Relaxed crystal structures

Rb2MgCl2F2 (I4/mmm), relaxed in r2SCAN+rVV10:
{"group": "I4/mmm", "cell": {"a": 4.334, "c": 15.558}, "sites": [["Rb", "4e", 0, 0, 0.3719], ["Mg", "2a", 0, 0, 0], ["Cl", "4e", 0, 0, 0.1589], ["F", "4c", 0, 0.5, 0]]}

Rb2BaCl4 (I4/mmm), relaxed in r2SCAN+rVV10:
{"group": "I4/mmm", "cell": {"a": 5.884, "c": 16.726}, "sites": [["Rb", "4e", 0, 0, 0.363], ["Ba", "2a", 0, 0, 0], ["Cl", "4e", 0, 0, 0.1776], ["Cl", "4c", 0, 0.5, 0]]}

Rb2ZnF4 (Pnma), relaxed in r2SCAN+rVV10:
{"group": "Pnma", "cell": {"a": 7.872, "b": 6.031, "c": 10.766}, "sites": [["Rb", "4c", 0.6336, 0.25, 0.4201], ["Rb", "4c", 0.9884, 0.25, 0.6923], ["Zn", "4c", 0.2136, 0.25, 0.4239], ["F", "4c", 0.9764, 0.25, 0.4203], ["F", "4c", 0.3179, 0.25, 0.5835], ["F", "8d", 0.3138, 0.9999, 0.3483]]}

Rb2ZnF4 (Pbam), relaxed in r2SCAN+rVV10:
{"group": "Pbam", "cell": {"a": 6.623, "b": 10.514, "c": 3.403}, "sites": [["Rb", "4h", 0.0617, 0.3267, 0.5], ["Zn", "2a", 0, 0, 0], ["F", "4h", 0.186, 0.0529, 0.5], ["F", "4g", 0.3768, 0.3336, 0]]}
